Relaxed point defects in Cu2ZrSn (P63/mmc)

Each is one defect in a periodic cell, named by the atoms that it adds and removes. Nearby atoms may have rearranged, and its site needn't be the most stable one. Unless it was free, the lattice is the bulk crystal's, which may come from another functional.

One interstitial Cl atom (ClCu32Sn16Zr16), relaxed in r2SCAN with the lattice free:
65
Lattice="-4.278 -7.4328 -0.0059 -8.576 0.0116 -0.0058 -0.0102 -0.0057 -17.3285" pbc="T T T"
Cu -6.452 -6.214 -16.566
Cu -8.606 -2.495 -16.561
Cu -10.733 -6.193 -16.537
Cu -4.296 -2.5 -16.531
Zr -6.461 -1.256 -15.416
Zr -8.578 -4.964 -15.302
Zr -4.32 -4.984 -15.27
Zr -2.154 -1.248 -15.297
Cu -6.428 -6.2 -14.081
Cu -10.731 -6.278 -14.024
Cu -8.559 -2.468 -14.049
Cu -4.369 -2.455 -14.018
Sn -2.184 -3.75 -13.489
Sn -6.478 -3.795 -13.152
Sn -8.506 -7.4 -13.119
Sn -0.092 -0.014 -13.146
Cu -6.434 -1.241 -12.719
Cu -8.758 -4.9 -12.19
Cu -2.189 -1.436 -12.184
Cl -4.173 -4.898 -11.137
Zr -8.227 -2.276 -10.961
Zr -10.662 -6.654 -10.915
Zr -6.502 -6.243 -10.945
Cu -10.525 -3.603 -10.904
Zr -4.66 -2.208 -10.909
Cu -8.754 -4.943 -9.697
Cu -2.224 -1.411 -9.691
Cu -6.406 -1.225 -9.081
Cu -4.321 -4.984 -8.895
Sn -8.482 -7.386 -8.668
Sn -6.589 -3.757 -8.674
Sn -0.115 -0.129 -8.668
Sn -10.679 -3.692 -8.31
Cu -10.763 -6.262 -7.793
Cu -4.371 -2.491 -7.787
Cu -6.372 -6.168 -7.682
Cu -8.532 -2.452 -7.596
Zr -8.567 -4.976 -6.456
Zr -2.159 -1.232 -6.45
Zr -4.283 -4.962 -6.311
Zr -6.436 -1.242 -6.344
Cu -10.705 -6.197 -5.242
Cu -6.441 -6.208 -5.189
Cu -4.286 -2.473 -5.236
Cu -8.592 -2.487 -5.133
Sn -6.433 -3.729 -4.315
Sn -2.161 -3.737 -4.309
Sn -4.301 -0.009 -4.324
Sn -0.012 -0.007 -4.309
Cu -8.586 -4.961 -3.453
Cu -4.3 -4.972 -3.391
Cu -6.451 -1.251 -3.439
Cu -2.156 -1.256 -3.447
Zr -10.728 -6.206 -2.208
Zr -6.445 -6.21 -2.203
Zr -8.594 -2.488 -2.2
Zr -4.305 -2.489 -2.202
Cu -8.588 -4.965 -0.967
Cu -6.452 -1.251 -0.98
Cu -2.16 -1.256 -0.962
Cu -4.299 -4.972 -0.931
Sn -6.44 -3.731 -0.088
Sn -2.158 -3.735 -0.09
Sn -4.306 -0.013 -0.097
Sn -0.017 -0.012 -0.082
